Relaxed structures: Fd-3m MgAl2O4(110) on Fm-3m ThO2(110)

1 cell of MgAl2O4(110) on 2 of ThO2(110), with [1-10] along [001]; the film is strained by −1.9% and −1.9% in the plane and +1.3% along its normal. The learned potential PET-MAD placed the film on the substrate, for up to three pairs of terminations. DFT then relaxed up to 6 Å on each side of the interface, with the rest of the substrate held and the rest of the film rigid, and the same atoms of each slab alone.

The interface (28 Al, 14 Mg, 96 O and 20 Th atoms), relaxed in r2SCAN+rVV10:
158
Lattice="0 5.5896 0 -7.9049 0 0 0 0 53.76" pbc="T T F"
O -3.952 1.472 6.985
O 0 1.472 6.985
O -3.952 4.104 6.988
O 0 4.104 6.988
Th -5.923 2.789 7.091
Th -1.971 2.789 7.091
Th -7.903 5.585 8.762
Th -3.951 5.585 8.762
O -5.926 1.411 8.886
O -1.974 1.411 8.886
O -5.928 4.168 8.887
O -1.976 4.168 8.887
O -3.954 1.395 10.861
O -0.001 1.395 10.861
Th -5.927 2.793 10.88
Th -1.974 2.793 10.88
O -3.953 4.188 10.859
O -0.001 4.188 10.859
Th -3.952 0 12.83
Th 0 0 12.83
O -5.929 1.397 12.83
O -1.976 1.397 12.83
O -5.929 4.192 12.83
O -1.976 4.192 12.83
O -3.952 1.397 14.806
O 0 1.397 14.806
Th -5.929 2.795 14.806
Th -1.976 2.795 14.806
O -3.952 4.192 14.806
O 0 4.192 14.806
Th -3.952 0 16.783
Th 0 0 16.783
O -5.929 1.397 16.783
O -1.976 1.397 16.783
O -5.929 4.192 16.783
O -1.976 4.192 16.783
O -3.952 1.397 18.759
O 0 1.397 18.759
Th -5.929 2.795 18.759
Th -1.976 2.795 18.759
O -3.952 4.192 18.759
O 0 4.192 18.759
Th -3.941 0.002 20.711
O -5.928 1.389 20.709
O -1.979 1.395 20.75
O -1.987 4.183 20.717
Th -0.012 5.587 20.703
O -5.918 4.194 20.757
O -7.895 1.439 22.654
O -3.969 1.404 22.677
Th -5.923 2.799 22.742
O -0.078 4.202 22.699
Th -1.98 2.754 22.796
O -3.866 4.21 22.762
Th -7.823 0.033 24.521
O -5.936 4.287 24.524
O -2.018 1.26 24.616
O -5.903 1.357 24.604
Th -4.049 5.587 24.58
O -1.905 4.158 24.982
Al -1.886 4.417 26.757
O -0.229 5.239 26.8
O -3.778 4.491 26.886
O -1.95 3.032 27.946
Mg -0.787 1.368 27.974
Mg -6.818 4.425 27.986
O -5.702 2.896 28.132
O -2.129 0.05 28.24
O -5.664 0.289 28.234
Al -3.938 3.094 28.18
Al -3.94 0.074 28.349
O -3.901 1.631 29.298
Al -5.866 1.615 29.446
O -3.701 4.294 29.523
Al -1.837 4.361 29.599
O -7.734 1.568 29.662
O -7.896 4.363 29.673
O -1.769 0.025 31.006
Al -7.778 0.175 30.973
O -5.905 0.345 30.985
Mg -2.889 1.573 30.965
O -5.922 2.804 30.975
Al -7.787 2.959 30.969
O -1.758 3.102 30.984
Mg -4.865 4.36 31.045
O -7.692 1.566 32.26
O -7.888 4.362 32.26
Al -5.813 1.566 32.425
Al -1.861 4.361 32.424
O -3.935 1.567 32.589
O -3.739 4.361 32.589
O -1.949 0.02 33.868
Al -3.837 0.169 33.868
O -5.725 0.318 33.867
Mg -0.841 1.568 33.868
O -5.722 2.812 33.867
Al -3.837 2.964 33.868
O -1.952 3.116 33.868
Mg -6.833 4.359 33.868
O -3.935 1.568 35.147
O -3.739 4.361 35.147
Al -5.813 1.567 35.311
Al -1.861 4.361 35.312
O -7.692 1.566 35.476
O -7.887 4.362 35.476
O -1.769 0.017 36.755
Al -7.79 0.169 36.755
O -5.904 0.321 36.755
Mg -2.881 1.565 36.755
O -5.902 2.815 36.755
Al -7.79 2.964 36.755
O -1.773 3.113 36.755
Mg -4.793 4.363 36.755
O -7.692 1.566 38.034
O -7.888 4.362 38.034
Al -5.813 1.566 38.199
Al -1.861 4.361 38.199
O -3.935 1.567 38.363
O -3.739 4.361 38.363
O -1.949 0.02 39.642
Al -3.837 0.169 39.642
O -5.725 0.318 39.642
Mg -0.841 1.568 39.642
O -5.722 2.812 39.642
Al -3.837 2.964 39.642
O -1.952 3.116 39.642
Mg -6.833 4.359 39.642
O -3.935 1.568 40.921
O -3.739 4.361 40.921
Al -5.813 1.567 41.086
Al -1.861 4.361 41.086
O -7.692 1.566 41.25
O -7.887 4.362 41.25
O -1.775 0.035 42.458
Al -7.77 0.177 42.534
O -5.905 0.345 42.517
O -5.923 2.802 42.539
Al -7.784 2.958 42.547
O -1.765 3.099 42.506
Mg -4.874 4.359 42.467
Mg -2.909 1.573 42.563
O -7.729 1.567 43.846
Al -1.854 4.384 43.819
O -0.011 4.369 43.841
O -3.707 4.27 43.992
Al -5.874 1.613 44.074
O -3.933 1.613 44.237
O -2.118 0.089 45.145
Al -3.968 0.053 45.193
O -5.701 0.264 45.278
O -5.719 2.899 45.413
Al -3.941 3.073 45.35
Mg -0.713 1.33 45.575
O -1.917 2.965 45.59
Mg -6.877 4.426 45.62
Al -1.881 4.502 46.499
O -3.676 4.442 46.622
O -0.343 5.188 46.85

The strained slab of Fd-3m MgAl2O4(110) alone (28 Al, 14 Mg and 56 O atoms), relaxed in r2SCAN+rVV10:
98
Lattice="0 5.5896 0 -7.9049 0 0 0 0 33.6" pbc="T T F"
O -0.377 5.154 6.689
O -3.708 4.42 6.925
Al -1.915 4.477 7.044
Mg -6.908 4.397 7.913
Mg -0.742 1.301 7.965
O -1.953 2.942 7.965
O -5.749 2.875 8.137
Al -3.971 3.046 8.197
O -5.735 0.236 8.269
Al -4.006 0.025 8.35
O -2.148 0.06 8.403
O -3.965 1.585 9.313
Al -5.905 1.588 9.472
O -3.741 4.246 9.555
O -7.763 1.542 9.702
O -0.039 4.342 9.709
Al -1.887 4.36 9.727
Al -7.799 0.154 11.017
O -5.933 0.321 11.031
Mg -2.94 1.55 10.988
O -5.953 2.778 11.01
Al -7.814 2.934 11.006
O -1.796 3.076 11.045
O -1.805 0.012 11.09
Mg -4.901 4.334 11.087
O -7.721 1.544 12.307
O -0.012 4.34 12.307
Al -5.842 1.544 12.472
Al -1.889 4.339 12.471
O -3.963 1.545 12.636
O -3.768 4.338 12.636
Al -3.866 0.146 13.915
O -5.754 0.296 13.914
Mg -0.87 1.546 13.915
O -5.751 2.789 13.914
Al -3.866 2.941 13.915
O -1.981 3.093 13.915
Mg -6.862 4.337 13.915
O -1.978 5.587 13.915
O -3.964 1.545 15.194
O -3.768 4.339 15.194
Al -5.842 1.544 15.358
Al -1.89 4.339 15.359
O -7.721 1.543 15.523
O -0.011 4.34 15.523
Al -7.819 0.147 16.802
O -5.933 0.298 16.802
Mg -2.91 1.542 16.802
O -5.931 2.792 16.802
Al -7.819 2.941 16.802
O -1.802 3.091 16.802
Mg -4.822 4.34 16.802
O -1.798 5.584 16.802
O -7.721 1.544 18.081
O -0.012 4.34 18.081
Al -5.842 1.544 18.246
Al -1.889 4.339 18.245
O -3.963 1.545 18.41
O -3.768 4.338 18.41
Al -3.866 0.146 19.689
O -5.754 0.296 19.689
Mg -0.87 1.546 19.689
O -5.751 2.789 19.689
Al -3.866 2.941 19.689
O -1.981 3.093 19.689
Mg -6.862 4.337 19.689
O -1.978 5.587 19.689
O -3.964 1.545 20.968
O -3.768 4.339 20.968
Al -5.842 1.544 21.133
Al -1.89 4.339 21.133
O -7.721 1.543 21.297
O -0.011 4.34 21.297
O -1.804 0.012 22.505
Mg -4.902 4.336 22.514
Al -7.798 0.154 22.581
O -5.933 0.323 22.564
Mg -2.938 1.55 22.61
O -5.952 2.779 22.586
Al -7.813 2.935 22.594
O -1.794 3.076 22.553
O -7.758 1.544 23.893
O -0.039 4.346 23.888
Al -1.883 4.361 23.866
O -3.736 4.248 24.039
Al -5.903 1.591 24.121
O -3.962 1.591 24.284
Al -3.997 0.03 25.24
O -2.147 0.067 25.192
O -5.73 0.241 25.325
Al -3.97 3.05 25.397
O -5.748 2.876 25.46
Mg -0.742 1.307 25.622
O -1.946 2.943 25.637
Mg -6.906 4.403 25.667
Al -1.91 4.479 26.546
O -3.705 4.419 26.669
O -0.372 5.166 26.897
